Relaxed crystal structures

ZrCo2Si2 (Pbcm), relaxed in r2SCAN:
{"group": "Pbcm", "cell": {"a": 7.384, "b": 6.94, "c": 5.082}, "sites": [["Zr", "4d", 0.248, 0.4057, 0.25], ["Co", "4c", 0.5899, 0.25, 0], ["Co", "4d", 0.0961, 0.0284, 0.25], ["Si", "4c", 0.9243, 0.25, 0], ["Si", "4d", 0.4085, 0.0427, 0.25]]}

ZrCo2Si2 (P4/nmm), relaxed in r2SCAN:
{"group": "P4/nmm", "origin": 2, "cell": {"a": 3.789, "c": 9.256}, "sites": [["Zr", "2c", 0.25, 0.25, 0.7457], ["Co", "2a", 0.75, 0.25, 0], ["Co", "2c", 0.25, 0.25, 0.3712], ["Si", "2b", 0.75, 0.25, 0.5], ["Si", "2c", 0.25, 0.25, 0.1332]]}

ScCo2Si2 (P4/nmm), relaxed in r2SCAN:
{"group": "P4/nmm", "origin": 2, "cell": {"a": 3.777, "c": 9.368}, "sites": [["Sc", "2c", 0.25, 0.25, 0.747], ["Co", "2a", 0.75, 0.25, 0], ["Co", "2c", 0.25, 0.25, 0.367], ["Si", "2b", 0.75, 0.25, 0.5], ["Si", "2c", 0.25, 0.25, 0.1307]]}
